Relaxed structures from a DFT study of MoF2 adsorbed on Si-terminated hexagonal MoSi2(10-11)

They can include metastable forms and reference structures, such as a clean host or a free molecule. Learned potentials proposed many of the starting structures, and made any amorphous part.

A slab (F2Mo19Si42), relaxed in rev-vdW-DF2 with the first 27 atoms held:
63
Lattice="10.3614 0 0 -1.1248 10.3002 0 0 0 22.5" pbc="T T F"
Si 4.466 0.665 6
Si 9.451 2.389 6.018
Si 7.545 4.098 6
Si 2.169 5.822 6.018
Si 0.262 7.532 6
Si 5.248 9.255 6.018
Si 1.502 1.751 6.596
Si 4.58 5.184 6.596
Si 7.659 8.617 6.596
Si 7.383 1.099 7.139
Mo 5.476 2.832 7.148
Si 0.1 4.532 7.139
Mo 8.555 6.265 7.148
Si 3.179 7.965 7.139
Mo 1.273 9.699 7.148
Mo 9.818 0.487 7.717
Mo 2.536 3.92 7.717
Mo 5.614 7.354 7.717
Si 3.408 1.566 8.296
Mo 8.417 3.292 8.287
Si 6.487 4.999 8.296
Mo 1.134 6.726 8.287
Si -0.796 8.433 8.296
Mo 4.213 10.159 8.287
Si 0.491 2.657 8.839
Si 3.57 6.09 8.839
Si 6.649 9.524 8.839
Si 1.398 0.367 9.367
Si 6.369 2.108 9.433
Si 4.475 3.806 9.367
Si 9.437 5.56 9.418
Si 7.543 7.238 9.38
Si 2.159 8.956 9.428
Si 8.749 1.479 10.095
Si 1.474 4.913 10.076
Si 4.572 8.339 10.079
Mo 2.325 2.551 10.523
Mo 5.437 5.984 10.461
Mo 8.499 9.431 10.476
Si 4.3 0.832 10.555
Si 7.354 4.244 10.616
Si 0.084 7.692 10.613
Mo 9.775 3.642 11.062
Mo 6.722 0.166 11.188
Mo 2.521 7.039 11.193
Mo 5.263 3.069 11.615
Mo 8.344 6.499 11.623
Mo 1.071 9.901 11.6
Si 0.331 1.276 11.811
Si 3.387 4.688 11.796
Si 6.481 8.139 11.836
Si 3.477 9.267 12.227
Si 7.655 2.38 12.34
Si 0.377 5.779 12.255
Si 8.761 0.079 12.841
Si 3.361 1.662 12.773
Si 6.338 5.165 12.828
Si 4.566 6.816 12.813
Si 9.373 8.611 12.819
Si 1.247 3.422 12.873
Mo 9.658 2.286 13.925
F 8.939 3.877 14.68
F 0.015 1.271 15.339

A slab (F2Mo19Si42), relaxed in rev-vdW-DF2 with the first 27 atoms held:
63
Lattice="10.3614 0 0 -1.1248 10.3002 0 0 0 22.5" pbc="T T F"
Si 4.466 0.665 6
Si 9.451 2.389 6.018
Si 7.545 4.098 6
Si 2.169 5.822 6.018
Si 0.262 7.532 6
Si 5.248 9.255 6.018
Si 1.502 1.751 6.596
Si 4.58 5.184 6.596
Si 7.659 8.617 6.596
Si 7.383 1.099 7.139
Mo 5.476 2.832 7.148
Si 0.1 4.532 7.139
Mo 8.555 6.265 7.148
Si 3.179 7.965 7.139
Mo 1.273 9.699 7.148
Mo 9.818 0.487 7.717
Mo 2.536 3.92 7.717
Mo 5.614 7.354 7.717
Si 3.408 1.566 8.296
Mo 8.417 3.292 8.287
Si 6.487 4.999 8.296
Mo 1.134 6.726 8.287
Si -0.796 8.433 8.296
Mo 4.213 10.159 8.287
Si 0.491 2.657 8.839
Si 3.57 6.09 8.839
Si 6.649 9.524 8.839
Si 1.382 0.384 9.339
Si 6.366 2.1 9.428
Si 4.467 3.805 9.373
Si 9.437 5.527 9.431
Si 7.539 7.243 9.372
Si 2.162 8.975 9.416
Si 8.779 1.482 10.087
Si 1.485 4.91 10.096
Si 4.56 8.359 10.106
Mo 2.342 2.548 10.471
Mo 5.39 5.99 10.501
Mo 8.546 9.425 10.495
Si 4.272 0.824 10.583
Si 7.346 4.275 10.579
Si 0.033 7.665 10.605
Mo 6.731 0.196 11.203
Mo 9.794 3.636 11.209
Mo 2.485 7.084 11.179
Mo 5.256 3.032 11.606
Mo 8.293 6.486 11.594
Mo 1.065 9.93 11.621
Si 0.316 1.293 11.83
Si 3.38 4.702 11.86
Si 6.404 8.118 11.871
Si 7.667 2.453 12.235
Si 0.255 5.801 12.405
Si 3.554 9.385 12.352
Si 8.828 0.034 12.846
Si 3.21 1.749 12.826
Si 1.523 3.446 12.818
Si 6.293 5.13 12.83
Si 4.546 6.852 12.918
Si 9.315 8.52 12.867
Mo 1.655 8.123 13.362
F 0.636 6.098 14.051
F 2.164 8.331 15.167

A slab (F2Mo19Si42), relaxed in rev-vdW-DF2 with the first 27 atoms held:
63
Lattice="10.3614 0 0 -1.1248 10.3002 0 0 0 22.5" pbc="T T F"
Si 4.466 0.665 6
Si 9.451 2.389 6.018
Si 7.545 4.098 6
Si 2.169 5.822 6.018
Si 0.262 7.532 6
Si 5.248 9.255 6.018
Si 1.502 1.751 6.596
Si 4.58 5.184 6.596
Si 7.659 8.617 6.596
Si 7.383 1.099 7.139
Mo 5.476 2.832 7.148
Si 0.1 4.532 7.139
Mo 8.555 6.265 7.148
Si 3.179 7.965 7.139
Mo 1.273 9.699 7.148
Mo 9.818 0.487 7.717
Mo 2.536 3.92 7.717
Mo 5.614 7.354 7.717
Si 3.408 1.566 8.296
Mo 8.417 3.292 8.287
Si 6.487 4.999 8.296
Mo 1.134 6.726 8.287
Si -0.796 8.433 8.296
Mo 4.213 10.159 8.287
Si 0.491 2.657 8.839
Si 3.57 6.09 8.839
Si 6.649 9.524 8.839
Si 1.393 0.377 9.373
Si 6.376 2.098 9.406
Si 4.473 3.803 9.366
Si 9.448 5.538 9.443
Si 7.543 7.247 9.365
Si 2.13 8.96 9.428
Si 8.783 1.472 10.075
Si 1.502 4.929 10.108
Si 4.538 8.343 10.11
Mo 2.344 2.572 10.485
Mo 5.402 5.983 10.491
Mo 8.518 9.428 10.454
Si 4.272 0.839 10.583
Si 7.378 4.263 10.556
Si 0.06 7.682 10.636
Mo 6.707 0.195 11.158
Mo 9.806 3.588 11.2
Mo 2.46 7.061 11.329
Mo 5.316 2.989 11.569
Mo 8.304 6.506 11.584
Mo 1.047 9.944 11.631
Si 0.331 1.285 11.839
Si 3.558 4.657 11.892
Si 6.387 8.12 11.864
Si 7.697 2.398 12.223
Si 3.456 9.347 12.257
Si 0.154 5.735 12.5
Si 3.223 1.783 12.834
Si 6.437 5.036 12.778
Si 9.359 8.628 12.81
Si 7.577 10.257 12.795
Si 1.547 3.602 12.856
Si 4.715 6.749 12.936
Mo 2.413 6.016 13.61
F 0.132 5.991 14.204
F 2.578 6.829 15.315

A slab (F2Mo19Si42), relaxed in rev-vdW-DF2 with the first 27 atoms held:
63
Lattice="10.3614 0 0 -1.1248 10.3002 0 0 0 22.5" pbc="T T F"
Si 4.466 0.665 6
Si 9.451 2.389 6.018
Si 7.545 4.098 6
Si 2.169 5.822 6.018
Si 0.262 7.532 6
Si 5.248 9.255 6.018
Si 1.502 1.751 6.596
Si 4.58 5.184 6.596
Si 7.659 8.617 6.596
Si 7.383 1.099 7.139
Mo 5.476 2.832 7.148
Si 0.1 4.532 7.139
Mo 8.555 6.265 7.148
Si 3.179 7.965 7.139
Mo 1.273 9.699 7.148
Mo 9.818 0.487 7.717
Mo 2.536 3.92 7.717
Mo 5.614 7.354 7.717
Si 3.408 1.566 8.296
Mo 8.417 3.292 8.287
Si 6.487 4.999 8.296
Mo 1.134 6.726 8.287
Si -0.796 8.433 8.296
Mo 4.213 10.159 8.287
Si 0.491 2.657 8.839
Si 3.57 6.09 8.839
Si 6.649 9.524 8.839
Si 1.385 0.371 9.38
Si 6.363 2.088 9.428
Si 4.477 3.8 9.368
Si 9.448 5.542 9.433
Si 7.554 7.24 9.367
Si 2.155 8.994 9.418
Si 8.775 1.472 10.079
Si 1.466 4.912 10.094
Si 4.552 8.346 10.076
Mo 2.341 2.565 10.477
Mo 5.404 5.984 10.525
Mo 8.516 9.417 10.461
Si 4.287 0.825 10.613
Si 7.38 4.265 10.553
Si 0.071 7.677 10.616
Mo 2.492 7.076 11.06
Mo 6.724 0.172 11.194
Mo 9.801 3.599 11.187
Mo 5.275 3.034 11.601
Mo 8.342 6.502 11.615
Mo 1.061 9.932 11.623
Si 0.322 1.271 11.836
Si 3.408 4.71 11.81
Si 6.466 8.12 11.796
Si 7.681 2.4 12.227
Si 0.373 5.813 12.34
Si 3.455 9.212 12.256
Si 3.215 1.743 12.819
Si 1.478 3.511 12.841
Si 6.45 5.087 12.77
Si 9.417 8.598 12.827
Si 7.646 10.25 12.814
Si 4.321 6.856 12.872
Mo 2.376 5.716 13.927
F 1.662 7.313 14.676
F 3.088 4.708 15.348

A slab (F2Mo19Si42), relaxed in rev-vdW-DF2 with the first 27 atoms held:
63
Lattice="10.3614 0 0 -1.1248 10.3002 0 0 0 22.5" pbc="T T F"
Si 4.466 0.665 6
Si 9.451 2.389 6.018
Si 7.545 4.098 6
Si 2.169 5.822 6.018
Si 0.262 7.532 6
Si 5.248 9.255 6.018
Si 1.502 1.751 6.596
Si 4.58 5.184 6.596
Si 7.659 8.617 6.596
Si 7.383 1.099 7.139
Mo 5.476 2.832 7.148
Si 0.1 4.532 7.139
Mo 8.555 6.265 7.148
Si 3.179 7.965 7.139
Mo 1.273 9.699 7.148
Mo 9.818 0.487 7.717
Mo 2.536 3.92 7.717
Mo 5.614 7.354 7.717
Si 3.408 1.566 8.296
Mo 8.417 3.292 8.287
Si 6.487 4.999 8.296
Mo 1.134 6.726 8.287
Si -0.796 8.433 8.296
Mo 4.213 10.159 8.287
Si 0.491 2.657 8.839
Si 3.57 6.09 8.839
Si 6.649 9.524 8.839
Si 4.461 3.817 9.339
Si 1.381 0.377 9.372
Si 6.365 2.108 9.416
Si 9.445 5.533 9.428
Si 7.546 7.239 9.373
Si 2.155 8.961 9.431
Si 8.764 1.491 10.105
Si 1.497 4.915 10.087
Si 4.564 8.343 10.097
Mo 2.388 2.558 10.494
Mo 5.421 5.981 10.47
Mo 8.469 9.424 10.501
Si 4.236 0.798 10.606
Si 7.351 4.257 10.584
Si 0.064 7.708 10.579
Mo 6.689 0.217 11.179
Mo 9.81 3.629 11.204
Mo 2.511 7.069 11.208
Mo 5.269 3.062 11.622
Mo 8.335 6.465 11.605
Mo 1.011 9.918 11.594
Si 3.395 4.727 11.829
Si 0.247 1.251 11.87
Si 6.458 8.135 11.86
Si 0.384 5.886 12.235
Si 7.759 2.515 12.35
Si 3.334 9.234 12.406
Si 1.546 3.468 12.846
Si 6.288 5.182 12.825
Si 4.601 6.879 12.817
Si 9.373 8.563 12.83
Si 3.155 1.652 12.867
Si 7.624 10.285 12.916
Mo 5.858 1.257 13.363
F 3.712 9.528 14.051
F 6.367 1.468 15.168
